Relaxed point defects in Al2MgLiSbTe3 (Cm)

Each is one defect in a periodic cell, named by the atoms that it adds and removes. Nearby atoms may have rearranged, and its site needn't be the most stable one. Unless it was free, the lattice is the bulk crystal's, which may come from another functional.

Mg in place of one Al atom (Al23Li12Mg13Sb12Te36, charge -1), relaxed in r2SCAN+rVV10:
96
Lattice="1.2625 13.0633 -7.679 -1.2625 13.0633 7.679 13.2989 0 7.7921" pbc="T T T"
Al 1.305 13.064 -7.648
Te 5.094 13.063 -4.401
Mg 7.842 13.063 -3.813
Te 1.249 8.721 -2.273
Te 1.358 13.064 -2.311
Te 1.249 17.407 -2.273
Li 3.944 8.713 -1.841
Li 4.004 13.063 -1.835
Li 3.944 17.414 -1.842
Te 4.739 6.545 -0.388
Te 4.738 10.881 -0.389
Te 12.006 13.063 -0.356
Te 4.736 15.246 -0.389
Te 4.738 19.581 -0.389
Al 0.051 4.367 0.048
Al 0.06 13.064 -0.024
Al 0.05 21.76 0.049
Al 7.334 6.524 0.131
Al 0.049 8.724 0.067
Al 7.331 10.885 0.116
Al 7.329 15.242 0.116
Al 0.049 17.403 0.067
Al 7.334 19.603 0.131
Sb 0.699 2.181 1.406
Sb 0.715 6.539 1.429
Sb 0.717 10.911 1.413
Sb 0.716 15.216 1.414
Sb 0.715 19.588 1.429
Sb 0.699 23.947 1.406
Sb 8.004 8.712 1.484
Sb 7.997 13.064 1.485
Sb 8.003 17.415 1.484
Al 3.315 2.177 1.778
Al 3.33 6.531 1.809
Al 3.324 10.889 1.807
Al 3.323 15.237 1.808
Al 3.33 19.596 1.808
Al 3.314 23.95 1.778
Al 10.622 8.725 1.859
Al 10.615 13.064 1.853
Al 10.622 17.402 1.859
Te 3.868 4.346 3.291
Te 3.878 8.709 3.301
Te 3.887 13.063 3.305
Te 3.878 17.418 3.301
Te 3.868 21.781 3.291
Te 11.142 6.583 3.371
Te 11.153 10.893 3.352
Te 11.153 15.234 3.351
Te 11.142 19.544 3.371
Mg 6.621 4.349 3.905
Mg 6.625 8.722 3.927
Mg 6.636 13.063 3.936
Mg 6.624 17.404 3.926
Mg 6.622 21.778 3.905
Mg 13.882 6.542 3.974
Mg 13.897 10.901 3.966
Mg 13.897 15.227 3.966
Mg 13.882 19.586 3.974
Te 0.024 8.679 5.415
Te -0.028 13.063 5.376
Te 0.025 17.448 5.415
Te 7.248 2.163 5.459
Te 7.261 6.526 5.467
Te 7.27 10.885 5.486
Te 7.269 15.241 5.486
Te 7.261 19.6 5.467
Te 7.251 23.964 5.459
Li 2.7 8.684 5.84
Li 2.662 13.063 5.838
Li 2.7 17.443 5.841
Li 9.947 2.198 5.895
Li 9.957 6.543 5.907
Li 9.988 10.877 5.906
Li 9.988 15.25 5.905
Li 9.957 19.584 5.907
Li 9.95 23.929 5.895
Te 10.84 13.064 7.195
Te 10.754 4.365 7.337
Te 3.447 10.866 7.258
Te 3.447 15.26 7.258
Te 10.754 21.762 7.337
Te 10.754 8.694 7.366
Te 10.754 17.433 7.366
Al 6.041 10.928 7.825
Al 6.041 15.199 7.825
Sb 6.743 8.718 9.155
Sb 6.725 13.063 9.176
Sb 6.743 17.409 9.155
Al 9.361 8.687 9.587
Mg 9.461 13.064 9.557
Al 9.361 17.44 9.587
Te 9.914 10.747 11.119
Te 9.913 15.38 11.119
Mg 12.622 10.845 11.647
Mg 12.621 15.282 11.648

Li in place of one Mg atom (Al24Li13Mg11Sb12Te36, charge -1), relaxed in r2SCAN+rVV10:
96
Lattice="1.2625 13.0633 -7.679 -1.2625 13.0633 7.679 13.2989 0 7.7921" pbc="T T T"
Al 1.304 13.066 -7.626
Te 5.169 13.063 -4.378
Li 7.825 13.054 -3.729
Te 1.259 8.707 -2.279
Te 1.266 13.063 -2.273
Te 1.259 17.42 -2.279
Li 3.978 13.057 -1.861
Li 3.96 8.708 -1.84
Li 3.959 17.415 -1.839
Te 4.74 6.526 -0.397
Te 4.751 10.883 -0.395
Te 12.015 13.066 -0.352
Te 4.748 15.238 -0.397
Te 4.741 19.597 -0.397
Al 0.048 4.347 0.054
Al 7.342 6.527 0.116
Al 0.055 8.707 0.056
Al 7.373 10.88 0.066
Al 0.048 13.063 0.051
Al 7.371 15.246 0.061
Al 0.056 17.42 0.056
Al 7.342 19.6 0.117
Al 0.05 21.781 0.056
Sb 0.732 2.178 1.414
Sb 0.727 6.527 1.419
Sb 0.727 10.886 1.421
Sb 0.726 15.241 1.421
Sb 0.728 19.6 1.42
Sb 0.731 23.952 1.413
Sb 7.993 8.71 1.485
Sb 7.989 13.065 1.473
Sb 7.992 17.414 1.483
Al 3.353 2.128 1.818
Al 3.345 6.516 1.809
Al 3.347 10.884 1.794
Al 10.601 13.065 1.846
Al 3.346 15.24 1.792
Al 3.346 19.611 1.81
Al 3.352 24 1.817
Al 10.607 8.704 1.852
Al 10.606 17.424 1.851
Te 3.874 4.343 3.292
Te 3.871 8.705 3.294
Te 11.155 10.884 3.349
Te 3.872 13.062 3.293
Te 11.154 15.245 3.349
Te 3.871 17.42 3.292
Te 3.876 21.785 3.292
Te 11.155 6.529 3.353
Te 11.155 19.599 3.354
Mg 6.627 4.301 3.943
Mg 6.617 8.71 3.914
Mg 6.624 13.064 3.904
Mg 6.617 17.416 3.914
Mg 6.629 21.825 3.943
Mg 13.896 6.528 3.964
Mg 13.903 10.89 3.958
Mg 13.902 15.236 3.959
Mg 13.896 19.598 3.964
Te 7.256 2.11 5.426
Te -0.006 8.711 5.4
Te -0.01 13.063 5.398
Te -0.007 17.415 5.399
Te 7.262 24.012 5.432
Te 7.264 6.529 5.454
Te 7.264 10.886 5.46
Te 7.264 15.241 5.461
Te 7.264 19.596 5.453
Li 2.691 8.715 5.842
Li 2.687 13.064 5.839
Li 2.69 17.41 5.84
Li 9.916 2.181 5.888
Li 9.959 6.532 5.896
Li 9.96 10.887 5.894
Li 9.96 15.241 5.895
Li 9.959 19.596 5.897
Li 9.926 23.951 5.889
Te 10.756 4.352 7.331
Te 10.758 8.709 7.34
Te 3.479 10.887 7.276
Te 10.756 13.064 7.335
Te 3.479 15.241 7.277
Te 10.759 17.419 7.341
Te 10.758 21.777 7.332
Al 6.08 10.939 7.814
Al 6.081 15.188 7.816
Sb 6.726 8.719 9.152
Sb 6.725 17.409 9.153
Sb 6.688 13.063 9.257
Al 9.337 8.718 9.54
Al 9.298 13.064 9.519
Al 9.336 17.409 9.54
Te 9.891 10.888 11.029
Te 9.891 15.241 11.031
Mg 12.62 10.888 11.639
Mg 12.619 15.238 11.639
